Relaxed surfaces of Ba2SnHfO6 (Fm-3m)

Miller indices refer to the conventional cell with roughly a = 8.3 Å. A slab's termination, or an adsorbate's site, needn't be the most stable one. Unless it was free, the lattice is the bulk crystal's, which may come from another functional.

A (100) slab (6 Ba, 3 Hf, 18 O and 3 Sn atoms), relaxed in r2SCAN with the first 10 atoms held:
30
Lattice="5.8719 0 0 0 5.8719 0 0 0 26.1846" pbc="T T F"
Hf 0 0 12.052
O 1.471 1.471 12.052
O 4.401 1.471 12.052
Sn 2.936 2.936 12.052
O 1.471 4.401 12.052
O 4.401 4.401 12.052
O 0 0 14.132
Ba 2.936 0 14.128
Ba 0 2.936 14.128
O 2.936 2.936 14.124
O 1.463 1.463 7.917
O 4.409 1.463 7.917
O 1.463 4.409 7.917
O 4.409 4.409 7.917
Sn 0 0 7.973
Hf 2.936 2.936 7.973
Ba 2.936 0 9.9
Ba 0 2.936 9.9
O 2.936 2.936 9.939
O 0 0 9.992
Sn 0 0 16.234
O 1.466 1.466 16.215
O 4.406 1.466 16.215
Hf 2.936 2.936 16.245
O 1.466 4.406 16.215
O 4.406 4.406 16.215
Ba 2.936 0 18.16
Ba 0 2.936 18.16
O 0 0 18.281
O 2.936 2.936 18.274

A (110) slab (8 Ba, 4 Hf, 24 O and 4 Sn atoms), relaxed in r2SCAN:
40
Lattice="5.8719 0 0 0 8.3041 0 0 0 27.55" pbc="T T F"
O 4.277 0 8.205
O 1.801 4.152 8.316
Ba 3.02 2.057 9.215
Ba 3.02 6.247 9.215
O 0.044 2.087 9.429
O 0.044 6.217 9.429
Sn 5.744 0 9.479
Hf 0.28 4.152 9.483
O 1.635 0 10.558
O 4.245 4.152 10.625
O 4.564 0 11.11
O 1.303 4.152 11.133
Hf 2.899 0 12.295
O 2.927 2.078 12.298
Ba 5.865 2.078 12.344
Sn 2.996 4.152 12.29
O 2.927 6.226 12.298
Ba 5.865 6.226 12.344
O 1.289 0 13.618
O 4.581 4.152 13.624
O 4.226 0 13.926
O 1.647 4.152 13.932
Ba 2.943 2.074 15.206
Ba 2.943 6.23 15.206
Sn 5.812 0 15.26
O 0.009 2.074 15.252
Hf 0.037 4.152 15.255
O 0.009 6.23 15.252
O 1.633 0 16.417
O 4.244 4.152 16.44
O 4.563 0 16.925
O 1.301 4.152 16.993
Hf 2.655 0 18.067
O 2.892 2.065 18.121
Sn 3.063 4.152 18.071
O 2.892 6.239 18.121
Ba 5.788 2.095 18.335
Ba 5.788 6.209 18.335
O 1.135 0 19.234
O 4.531 4.152 19.345

A (210) slab (12 Ba, 6 Hf, 36 O and 6 Sn atoms), relaxed in r2SCAN:
60
Lattice="8.3041 0 0 -4.1521 9.2843 0 0 0 26.9412" pbc="T T F"
Ba 6.215 1.165 8.076
O 0.067 5.672 8.062
O 2.301 7.666 8.351
O -2.162 7.382 8.742
O -0.203 2.651 8.892
O 4.395 2.906 8.913
Sn -0.011 7.403 8.881
Hf 4.168 7.553 9.071
Ba 1.901 4.3 9.248
O 0.132 9.28 9.529
Ba -1.948 4.609 9.663
O 4.112 9.191 10.023
O 3.994 6.268 10.497
Hf 4.122 1.917 10.615
Sn 0.01 1.875 10.728
O 2.078 1.886 10.711
O 6.219 1.742 10.809
O 0.063 6.699 10.783
O 0.006 3.793 11.515
O 4.168 3.643 11.728
Ba -2.012 8.429 11.704
Ba 2.007 8.409 11.723
O -2.089 5.628 12.41
O 4.088 0.8 12.518
Sn 4.142 5.542 12.496
Hf 0.016 5.563 12.526
O 0.078 1.036 12.618
O 2.081 5.581 12.606
O 4.173 7.478 13.284
Ba 2.112 2.8 13.469
Ba 6.193 2.771 13.472
O -0.021 7.377 13.657
O -0.078 4.535 14.323
O 2.071 9.274 14.335
Sn 4.162 0.029 14.445
Hf 8.288 0.007 14.415
O 4.216 4.771 14.423
O -2.063 9.227 14.531
O 4.136 1.928 15.213
Ba -2.14 6.426 15.237
Ba 2.145 6.446 15.218
O -0.006 1.778 15.426
O 2.085 3.828 16.132
Sn -0.01 3.695 16.213
O 6.226 3.684 16.23
O 4.089 8.156 16.158
Hf 4.182 3.654 16.326
O 0.158 8.587 16.444
O 0.04 5.664 16.918
Ba 1.948 0.962 17.278
O 4.02 5.575 17.412
Ba 6.403 1.271 17.693
Hf -0.016 7.302 17.87
O 3.91 2.664 18.028
O 0.203 2.92 18.049
Sn 4.163 7.452 18.061
O -1.99 7.473 18.199
O 1.851 7.189 18.59
Ba 2.089 4.406 18.866
O 4.085 9.183 18.88

A (211) slab (14 Ba, 7 Hf, 42 O and 7 Sn atoms), relaxed in r2SCAN:
70
Lattice="5.8719 0 0 0 14.3832 0 0 0 27.6691" pbc="T T F"
O 0.104 3.658 7.45
O 0.075 10.842 7.55
Ba 5.851 8.576 8.518
Ba 0.224 1.382 8.578
Sn 0.085 4.879 8.882
O 3.155 8.633 8.938
O 2.884 1.453 8.955
Hf 0.08 12.071 8.973
O 4.458 5.957 9.537
O 1.51 6.074 9.493
O 1.625 13.134 9.518
O 4.464 13.229 9.493
Hf 3.016 7.277 10.323
Sn 3.021 0.058 10.365
O 0.131 3.545 10.396
O 0.045 10.734 10.413
Ba 3.036 3.558 10.487
Ba 3.008 10.746 10.491
O 4.497 1.177 11.332
O 4.515 8.342 11.349
O 1.553 8.411 11.301
O 1.511 1.113 11.373
Hf 0.09 2.365 12.143
O 3 5.988 12.142
Sn 0.08 9.551 12.144
O 3.042 13.168 12.099
Ba 0.082 6.03 12.179
Ba 0.081 13.255 12.209
O 1.557 3.588 12.966
O 4.494 3.602 12.964
O 1.534 10.793 12.965
O 4.49 10.777 12.97
O 0.086 1.204 13.846
Sn 3.018 4.794 13.835
O 0.086 8.385 13.823
Ba 3.021 8.355 13.818
Hf 3.02 11.986 13.835
Ba 3.021 1.234 13.851
O 1.557 6.001 14.703
O 4.494 5.986 14.705
O 1.534 13.178 14.704
O 4.49 13.195 14.699
Sn 0.08 0.038 15.525
Ba 0.082 3.559 15.49
O 3 3.601 15.527
Hf 0.09 7.224 15.526
Ba 0.081 10.717 15.46
O 3.042 10.804 15.57
O 4.515 1.247 16.321
O 4.497 8.412 16.337
O 1.511 8.476 16.296
O 1.553 1.178 16.368
Ba 3.036 6.031 17.182
Ba 3.008 13.226 17.179
Hf 3.016 2.311 17.346
O 0.131 6.044 17.273
Sn 3.021 9.531 17.304
O 0.045 13.238 17.256
O 4.458 3.632 18.132
O 1.51 3.515 18.176
O 4.464 10.743 18.176
O 1.625 10.838 18.151
O 3.155 0.956 18.731
O 2.884 8.136 18.714
Hf 0.08 11.901 18.696
Sn 0.085 4.71 18.787
Ba 0.224 8.207 19.091
Ba 5.851 1.012 19.151
O 0.075 13.13 20.119
O 0.104 5.931 20.22

A (100) slab (12 Ba, 6 Hf, 36 O and 6 Sn atoms), relaxed in r2SCAN:
60
Lattice="5.8719 0 0 0 11.7438 0 0 0 28.265" pbc="T T F"
O 0 0.288 7.922
O 2.936 2.613 7.898
Ba 2.936 0.091 8.04
Ba 0 2.795 7.981
Hf 2.936 3.019 9.829
O 1.378 4.424 9.817
O 4.494 4.424 9.817
O 1.552 10.274 9.897
O 4.32 10.274 9.897
Sn 0 11.685 9.901
O 1.474 1.487 10.072
O 4.398 1.487 10.072
Sn 0 5.915 10.087
O 1.459 7.333 10.069
O 4.413 7.333 10.069
Hf 2.936 8.767 10.152
Ba 2.936 0.077 12.012
Ba 0 2.883 11.993
O 2.936 3.081 12.025
Ba 2.936 5.827 12.045
O 0 11.627 12.028
O 0 5.763 12.081
Ba 0 8.848 12.063
O 2.936 8.877 12.087
O 1.476 7.339 14.049
O 4.396 7.339 14.049
Hf 0 0 14.132
O 1.47 1.479 14.068
O 4.402 1.479 14.068
Sn 2.936 2.947 14.068
Hf 0 5.872 14.132
O 1.476 4.405 14.216
O 4.396 4.405 14.216
Sn 2.936 8.797 14.197
O 1.47 10.265 14.197
O 4.402 10.265 14.197
O 0 0.117 16.237
Ba 0 2.896 16.202
O 2.936 2.867 16.178
Ba 2.936 5.917 16.22
O 0 5.981 16.184
O 2.936 8.663 16.24
Ba 0 8.861 16.272
Ba 2.936 11.666 16.253
Hf 2.936 2.977 18.113
O 1.459 4.411 18.196
O 4.413 4.411 18.196
Sn 0 5.829 18.178
O 1.474 10.257 18.193
O 4.398 10.257 18.193
Sn 0 0.059 18.364
O 1.552 1.47 18.368
O 4.32 1.47 18.368
O 1.378 7.32 18.448
O 4.494 7.32 18.448
Hf 2.936 8.725 18.436
Ba 2.936 11.652 20.225
Ba 0 8.948 20.284
O 0 11.456 20.343
O 2.936 9.131 20.367
